Relaxed point defects in AgGaZn2Te4 (I-42m)

Each is one defect in a periodic cell, named by the atoms that it adds and removes. Nearby atoms may have rearranged, and its site needn't be the most stable one. Unless it was free, the lattice is the bulk crystal's, which may come from another functional.

One interstitial H atom (Ag6Ga6HTe24Zn12, charge +1), loosely relaxed in r2SCAN:
49
Lattice="3.1186 -9.3558 -6.0857 3.1186 9.3558 -6.0857 9.3558 -3.1186 6.0857" pbc="T T T"
Zn 6.259 -3.136 -9.108
Zn 9.472 -0.113 -8.967
Zn 6.133 3.212 -8.983
Te 4.716 -4.719 -7.628
Te 7.726 -1.517 -7.597
Te 4.72 1.49 -7.6
Ga 6.307 -6.175 -6.161
Ag 3.116 -3.098 -6.053
Ag 3.109 3.129 -6.061
Ag 9.349 -3.132 -6.038
Ga 6.243 0.009 -6.04
Ga 12.469 -0.01 -6.013
Ag 9.352 3.123 -6.033
Ga 6.227 6.235 -6.021
H 3.886 -8.634 -5.209
Te 7.722 -4.74 -4.474
Te 4.731 -1.497 -4.502
Te 10.955 -1.509 -4.485
Te 7.747 1.505 -4.493
Te 4.729 4.719 -4.494
Te 13.925 -4.778 -4.441
Te 4.917 -7.572 -4.284
Zn 3.122 0.028 -3.061
Zn 9.364 -6.249 -3.022
Zn 6.222 -3.096 -3.006
Zn 12.444 -3.105 -2.997
Zn 9.347 0.002 -3.012
Zn 6.255 3.119 -3.021
Zn 12.465 3.115 -3.015
Zn 9.348 6.22 -3.021
Te 10.832 -10.809 -1.561
Te 1.668 -1.631 -1.564
Te 4.637 1.599 -1.552
Te 7.877 -7.84 -1.487
Te 4.626 -4.598 -1.496
Te 10.843 -4.625 -1.53
Te 7.851 -1.617 -1.534
Te 10.853 1.619 -1.536
Te 7.845 4.626 -1.526
Ag 12.149 5.914 -0.283
Ga 9.342 -3.126 0.025
Ag 6.244 -0.007 0.022
Ga 9.334 3.097 0.018
Te 10.861 -7.835 1.587
Te 7.852 -4.621 1.597
Te 4.639 -1.618 1.585
Te 10.851 -1.612 1.569
Te 7.838 1.604 1.581
Zn 9.373 0.007 3.035

One interstitial H atom (Ag6Ga6HTe24Zn12, charge -1), loosely relaxed in r2SCAN:
49
Lattice="3.1186 -9.3558 -6.0857 3.1186 9.3558 -6.0857 9.3558 -3.1186 6.0857" pbc="T T T"
Ag 6.208 -0.001 -12.073
Zn 6.297 -3.064 -9.102
Zn 9.398 0.022 -9.055
Zn 6.262 3.17 -9.05
Te 4.718 -4.624 -7.666
Te 7.807 -1.501 -7.574
Te 4.76 1.526 -7.592
Ga 5.585 -6.901 -6.72
Ag 3.134 3.158 -6.06
Ag 3.112 -3.083 -6.023
Ga 6.277 0.009 -6.049
Ag 9.304 -3.197 -5.906
Te 7.608 -4.878 -4.605
Te 13.959 -4.732 -4.475
Te 4.806 -1.526 -4.509
Te 10.997 -1.492 -4.504
Te 7.799 1.538 -4.513
Te 4.768 4.775 -4.511
Te 4.706 -7.756 -4.383
Zn 9.313 -6.071 -3.099
Zn 6.416 -3.172 -3.103
Zn 3.216 0.021 -3.054
Zn 12.489 -3.087 -2.991
Zn 9.408 0.025 -3.02
Zn 6.302 3.177 -3.038
Te 4.745 1.605 -1.597
Te 10.891 -10.797 -1.527
Te 7.912 -7.801 -1.544
Te 4.674 -4.557 -1.542
Te 10.88 -4.593 -1.523
Te 1.657 -1.564 -1.522
Te 7.897 -1.587 -1.548
H 1.54 1.509 -1.508
Te 10.886 1.67 -1.538
Te 7.877 4.693 -1.524
Ga 9.365 -9.321 0.025
Ag 6.291 -6.185 0.016
Ga 3.159 -3.087 0.011
Ga 9.407 -3.06 0.016
Ag 6.279 -0.018 0.032
Ga 9.345 3.141 0.022
Te 10.873 -7.833 1.612
Te 7.894 -4.561 1.588
Te 4.64 -1.582 1.595
Te 10.891 -1.573 1.584
Te 7.813 1.674 1.562
Zn 9.365 0.109 3.03
Zn 9.403 -6.175 3.079
Zn 6.279 -3.06 3.081

One interstitial H atom (Ag6Ga6HTe24Zn12, atomic moments summing to 0.6 μB), loosely relaxed in r2SCAN:
49
Lattice="3.1186 -9.3558 -6.0857 3.1186 9.3558 -6.0857 9.3558 -3.1186 6.0857" pbc="T T T"
Zn 6.25 -3.106 -9.183
Zn 9.429 -0.147 -8.977
Zn 6.131 3.142 -8.973
Te 4.727 -4.678 -7.751
Te 7.742 -1.59 -7.598
Te 4.697 1.462 -7.569
Ga 6.29 -6.248 -6.223
Ag 3.172 -3.15 -6.083
Ga 6.286 -0.02 -6.075
Ag 3.107 3.144 -6.05
Ag 9.39 -3.182 -6.041
Ga 12.512 -0.011 -6.047
H 4.049 -8.508 -5.249
Te 7.847 1.492 -4.591
Te 7.761 -4.764 -4.495
Te 13.973 -4.715 -4.543
Te 4.793 -1.543 -4.547
Te 10.997 -1.52 -4.52
Te 4.772 4.737 -4.535
Te 4.993 -7.522 -4.124
Zn 3.213 0.014 -3.115
Zn 6.339 3.095 -3.129
Zn 9.404 -6.222 -3.044
Zn 6.311 -3.117 -3.042
Zn 12.474 -3.131 -3.03
Zn 9.393 -0.004 -3.043
Te 4.746 1.592 -1.7
Te 10.871 -10.794 -1.613
Te 1.715 -1.618 -1.616
Te 10.895 1.63 -1.573
Te 7.878 4.629 -1.592
Te 7.931 -7.876 -1.547
Te 4.65 -4.593 -1.547
Te 10.896 -4.639 -1.53
Te 7.891 -1.598 -1.548
Ag 12.296 6.032 -0.29
Ag 6.311 -6.219 -0.052
Ga 3.152 -3.118 0.015
Ga 9.394 -3.109 -0.013
Ag 6.236 0.011 -0.021
Ga 9.367 3.123 -0.032
Te 7.886 -4.611 1.545
Te 7.845 1.638 1.51
Te 10.903 -7.856 1.576
Te 4.654 -1.602 1.555
Te 10.873 -1.619 1.57
Zn 9.384 -6.226 3.027
Zn 6.261 -3.121 3.025
Zn 9.379 0.059 2.977
